Relaxed surfaces of CaN2Zr2O (P4/nmm)

Miller indices refer to the conventional cell with roughly a = 3.3 Å, c = 14.1 Å. A slab's termination, or an adsorbate's site, needn't be the most stable one. Unless it was free, the lattice is the bulk crystal's, which may come from another functional.

A (001) slab (2 Ca, 4 N, 2 O and 4 Zr atoms), relaxed in RPBE:
12
Lattice="3.2944 0 0 0 3.2944 0 0 0 26.7884" pbc="T T F"
Ca 2.471 2.471 7.478
O 0.824 0.824 7.697
N 2.471 2.471 9.919
Zr 0.824 0.824 9.972
N 0.824 0.824 12.218
Zr 2.471 2.471 12.268
Zr 0.824 0.824 14.521
N 2.471 2.471 14.57
Zr 2.471 2.471 16.816
N 0.824 0.824 16.87
O 2.471 2.471 19.092
Ca 0.824 0.824 19.31

A (001) slab with H added as an adsorbate (8 Ca, 1 H, 16 N, 8 O and 16 Zr atoms), relaxed in RPBE with the first 24 atoms held:
49
Lattice="6.5888 0 0 0 6.5888 0 0 0 26.7884" pbc="T T F"
Ca 2.471 2.471 6.228
Ca 5.765 2.471 6.228
Ca 2.471 5.765 6.228
Ca 5.765 5.765 6.228
O 0.824 0.824 6.447
O 4.118 0.824 6.447
O 0.824 4.118 6.447
O 4.118 4.118 6.447
Zr 0.824 0.824 8.722
Zr 4.118 0.824 8.722
N 2.471 2.471 8.669
N 5.765 2.471 8.669
Zr 0.824 4.118 8.722
Zr 4.118 4.118 8.722
N 2.471 5.765 8.669
N 5.765 5.765 8.669
N 0.824 0.824 10.968
N 4.118 0.824 10.968
Zr 2.471 2.471 11.018
Zr 5.765 2.471 11.018
N 0.824 4.118 10.968
N 4.118 4.118 10.968
Zr 2.471 5.765 11.018
Zr 5.765 5.765 11.018
Zr 0.822 0.824 13.268
Zr 4.119 0.824 13.268
N 2.471 2.473 13.314
N 5.765 2.471 13.336
Zr 0.82 4.118 13.271
Zr 4.122 4.118 13.271
N 2.471 5.763 13.314
N 5.765 5.765 13.336
N 0.82 0.824 15.622
N 4.121 0.824 15.622
Zr 5.765 2.447 15.594
Zr 2.471 2.456 15.578
N 0.813 4.118 15.603
N 4.129 4.118 15.603
Zr 2.471 5.78 15.578
Zr 5.765 5.789 15.594
O 2.471 2.525 17.73
O 2.471 5.711 17.73
O 5.765 2.464 17.876
O 5.765 5.772 17.876
Ca 0.822 4.118 18.026
Ca 4.12 4.118 18.026
Ca 0.895 0.824 18.228
Ca 4.046 0.824 18.228
H 2.471 0.824 20.001

A (001) slab with H added as an adsorbate (8 Ca, 1 H, 16 N, 8 O and 16 Zr atoms), relaxed in RPBE with the first 24 atoms held:
49
Lattice="6.5888 0 0 0 6.5888 0 0 0 26.7884" pbc="T T F"
Ca 2.471 2.471 6.228
Ca 5.765 2.471 6.228
Ca 2.471 5.765 6.228
Ca 5.765 5.765 6.228
O 0.824 0.824 6.447
O 4.118 0.824 6.447
O 0.824 4.118 6.447
O 4.118 4.118 6.447
Zr 0.824 0.824 8.722
Zr 4.118 0.824 8.722
N 2.471 2.471 8.669
N 5.765 2.471 8.669
Zr 0.824 4.118 8.722
Zr 4.118 4.118 8.722
N 2.471 5.765 8.669
N 5.765 5.765 8.669
N 0.824 0.824 10.968
N 4.118 0.824 10.968
Zr 2.471 2.471 11.018
Zr 5.765 2.471 11.018
N 0.824 4.118 10.968
N 4.118 4.118 10.968
Zr 2.471 5.765 11.018
Zr 5.765 5.765 11.018
Zr 0.822 0.822 13.266
Zr 4.118 0.821 13.274
N 2.473 2.473 13.31
N 5.763 2.471 13.325
Zr 0.821 4.118 13.274
Zr 4.12 4.12 13.271
N 2.471 5.763 13.325
N 5.764 5.764 13.336
N 0.821 0.821 15.613
N 4.12 0.817 15.622
Zr 2.461 2.461 15.575
Zr 5.773 2.457 15.586
N 0.817 4.12 15.622
N 4.125 4.125 15.598
Zr 2.457 5.773 15.586
Zr 5.777 5.777 15.596
O 2.507 2.507 17.701
O 5.741 2.471 17.82
O 2.471 5.741 17.82
O 5.759 5.759 17.868
Ca 4.121 4.121 18.021
Ca 4.074 0.837 18.121
Ca 0.837 4.074 18.121
Ca 0.839 0.839 18.23
H 1.545 1.545 20.189
